Relaxed structures: R-3m RbErO2(0001) on P63/mmc MoSe2(0001)

2 cells of RbErO2(0001) on 2 of MoSe2(0001), with [11-20] along [11-20]; the film is strained by −3.4% and −3.4% in the plane and +1.7% along its normal. The learned potential PET-MAD placed the film on the substrate, for up to three pairs of terminations. DFT then relaxed up to 6 Å on each side of the interface, with the rest of the substrate held and the rest of the film rigid, and the same atoms of each slab alone.

The interface (6 Er, 8 Mo, 12 O, 6 Rb and 16 Se atoms), relaxed in r2SCAN+rVV10:
48
Lattice="3.31 0 0 0 5.733 0 0 0 60.48" pbc="T T F"
Se 1.66 0.955 7.409
Se 0.005 3.822 7.409
Mo 0.003 1.91 9.064
Mo 1.658 4.777 9.064
Se 1.657 0.954 10.713
Se 0.002 3.821 10.713
Se 0 1.911 13.998
Se 1.655 4.777 13.998
Mo 1.655 0.956 15.657
Mo 0 3.822 15.657
Se 0 1.911 17.316
Se 1.655 4.777 17.316
Se 1.655 0.956 20.561
Se 0 3.822 20.561
Mo 0 1.911 22.22
Mo 1.655 4.777 22.22
Se 1.655 0.956 23.879
Se 0 3.822 23.879
Se 3.267 1.944 27.156
Se 1.612 4.811 27.161
Mo 1.612 0.998 28.819
Mo 3.266 3.847 28.818
Se 3.267 1.942 30.479
Se 1.611 4.814 30.465
Rb 3.232 4.044 33.731
O 1.572 3.029 35.619
O 3.227 0.047 35.71
Er 3.227 2 36.722
Er 1.572 4.883 36.866
O 1.572 1.09 37.96
O 3.227 3.89 38.011
Rb 3.226 0.1 40.08
Rb 1.571 2.966 40.08
O 3.225 2.011 42.196
O 1.57 4.878 42.196
Er 1.571 1.056 43.371
Er 3.226 3.922 43.371
O 3.226 0.101 44.546
O 1.571 2.967 44.546
Rb 3.226 2.011 46.66
Rb 1.571 4.878 46.66
O 3.222 3.953 48.721
O 1.567 1.021 48.769
Er 1.57 2.958 49.897
Er 3.224 0.108 50.039
O 3.224 2.061 51.091
O 1.569 4.816 51.181
Rb 3.225 3.8 53.046

The strained slab of R-3m RbErO2(0001) alone (6 Er, 12 O and 6 Rb atoms), relaxed in r2SCAN+rVV10:
24
Lattice="3.31 0 0 0 5.733 0 0 0 33.6" pbc="T T F"
Rb 3.221 4.062 7.232
O 1.565 3.042 9.02
O 3.219 0.057 9.121
Er 3.219 2.006 10.154
Er 1.564 4.895 10.304
O 1.565 1.102 11.375
O 3.219 3.896 11.425
Rb 3.221 0.108 13.513
Rb 1.566 2.975 13.513
O 3.22 2.02 15.628
O 1.565 4.886 15.628
Er 1.565 1.064 16.803
Er 3.22 3.931 16.803
O 3.22 0.109 17.978
O 1.565 2.975 17.978
Rb 3.221 2.019 20.092
Rb 1.566 4.886 20.092
O 1.562 1.03 22.201
O 3.216 3.961 22.153
Er 1.564 2.966 23.329
Er 3.219 0.117 23.471
O 3.219 2.07 24.523
O 1.564 4.824 24.613
Rb 3.219 3.808 26.478
